Relaxed point defects in YNi2Cu3 (P6/mmm)

Each is one defect in a periodic cell, named by the atoms that it adds and removes. Nearby atoms may have rearranged, and its site needn't be the most stable one. Unless it was free, the lattice is the bulk crystal's, which may come from another functional.

One Y vacancy (Cu24Ni16Y7), relaxed in r2SCAN:
47
Lattice="-2.4493 4.2423 8.014 2.4493 -4.2423 8.014 9.7972 0 0" pbc="T T T"
Y 4.899 0 0
Cu 2.457 0.001 2.01
Cu 7.34 -0.001 2.01
Ni 2.448 -1.415 4.007
Ni 7.348 -1.414 4.021
Y 0 0 3.963
Y 4.899 0 4.007
Ni 2.449 1.414 4.021
Ni 7.349 1.415 4.007
Cu 1.22 -2.114 6.005
Cu 3.679 -2.115 6.004
Cu 6.116 -2.125 6.025
Cu 8.579 -2.124 6.028
Cu 2.449 -0.007 6.028
Cu 7.348 0.007 6.028
Cu -1.22 2.114 6.005
Cu 1.218 2.124 6.028
Cu 3.681 2.125 6.025
Cu 6.119 2.115 6.004
Ni 4.82 -2.873 8.014
Ni 9.88 -2.874 8.014
Ni 2.448 -1.509 8.014
Ni 7.345 -1.416 8.014
Y 0 0 8.014
Y 4.899 0 8.014
Ni 2.452 1.416 8.014
Ni 7.349 1.509 8.014
Ni -0.083 2.874 8.014
Ni 4.977 2.873 8.014
Cu 1.22 -2.114 10.023
Cu 3.679 -2.115 10.024
Cu 6.116 -2.125 10.003
Cu 8.579 -2.124 10
Cu 2.449 -0.007 10
Cu 7.348 0.007 10
Cu -1.22 2.114 10.023
Cu 1.218 2.124 10
Cu 3.681 2.125 10.003
Cu 6.119 2.115 10.024
Ni 2.448 -1.415 12.021
Ni 7.348 -1.414 12.007
Y 4.899 0 12.021
Ni 2.449 1.414 12.007
Ni 7.349 1.415 12.021
Y 0 0 12.065
Cu 2.457 0.001 14.018
Cu 7.34 -0.001 14.018

One Ni vacancy (Cu24Ni15Y8), relaxed in r2SCAN:
47
Lattice="-2.4493 4.2423 8.014 2.4493 -4.2423 8.014 9.7972 0 0" pbc="T T T"
Cu 2.44 -0.004 2.009
Cu 7.356 -0.003 1.999
Ni 2.452 -1.412 4.03
Ni 7.348 -1.414 4.007
Y 4.901 0.001 4.01
Y 9.794 -0.002 4.007
Ni 2.452 1.416 4.007
Ni 7.34 1.409 3.997
Cu 1.23 -2.118 6.029
Cu 3.668 -2.12 6.027
Cu 6.119 -2.116 6.011
Cu 8.574 -2.113 6.015
Cu 2.447 -0.005 6.027
Cu 7.35 0.005 6.01
Cu 1.217 2.115 6.005
Cu 3.676 2.115 6.011
Cu 6.128 2.12 6.01
Cu 8.57 2.12 6.006
Y 2.449 -4.179 8.014
Y 7.35 -4.241 8.014
Ni 4.942 -2.861 8.014
Ni 9.754 -2.853 8.014
Ni 7.342 -1.382 8.014
Y 0.055 -0.032 8.014
Y 4.835 -0.037 8.014
Ni 7.346 1.413 8.014
Ni 2.442 1.468 8.014
Ni -0.021 2.816 8.014
Ni 4.924 2.807 8.014
Cu 1.23 -2.118 9.999
Cu 3.668 -2.12 10.001
Cu 6.119 -2.116 10.017
Cu 8.574 -2.113 10.013
Cu 2.447 -0.005 10.001
Cu 7.35 0.005 10.018
Cu 1.217 2.115 10.023
Cu 3.676 2.115 10.017
Cu 6.128 2.12 10.018
Cu 8.57 2.12 10.022
Ni 2.452 -1.412 11.998
Ni 7.348 -1.414 12.021
Y 4.901 0.001 12.018
Y 9.794 -0.002 12.021
Ni 2.452 1.416 12.021
Ni 7.34 1.409 12.031
Cu 2.44 -0.004 14.019
Cu 7.356 -0.003 14.029

One Cu vacancy (Cu23Ni16Y8), relaxed in r2SCAN:
47
Lattice="-2.4493 4.2423 8.014 2.4493 -4.2423 8.014 9.7972 0 0" pbc="T T T"
Y 0.005 -0.001 0.003
Y 4.894 0.001 0.003
Cu 7.348 0 2.004
Ni 2.453 -1.415 3.993
Ni 7.347 -1.409 4.01
Y 0.005 -0.001 4.004
Y 4.894 0.001 4.004
Ni 2.445 1.415 3.993
Ni 7.349 1.409 4.01
Cu 1.226 -2.115 6.009
Cu 3.674 -2.121 6.011
Cu 6.122 -2.127 6.012
Cu 8.573 -2.121 6.011
Cu 2.449 0 6.006
Cu 7.348 0 6.018
Cu -1.224 2.127 6.012
Cu 1.225 2.121 6.011
Cu 3.673 2.115 6.009
Cu 6.123 2.121 6.011
Ni 4.895 -2.827 8.028
Ni 9.798 -2.833 8.011
Ni 2.46 -1.42 8.019
Ni 7.34 -1.422 8.021
Y 0 0.005 8.02
Y 4.899 -0.005 8.02
Ni 2.438 1.42 8.019
Ni 7.356 1.422 8.021
Ni 0.004 2.827 8.028
Ni 4.897 2.833 8.011
Cu 3.693 -2.154 10.018
Cu 6.103 -2.158 10.018
Cu 1.232 -2.127 10.018
Cu 8.566 -2.128 10.018
Cu 2.449 0 10.018
Cu 7.348 0 10.018
Cu 3.667 2.127 10.018
Cu 6.13 2.128 10.018
Cu -1.204 2.158 10.018
Cu 1.205 2.154 10.018
Ni 2.46 -1.42 12.016
Ni 7.34 -1.422 12.014
Y 0 0.005 12.015
Y 4.899 -0.005 12.015
Ni 2.438 1.42 12.016
Ni 7.356 1.422 12.014
Cu 2.449 0 14.029
Cu 7.348 0 14.017
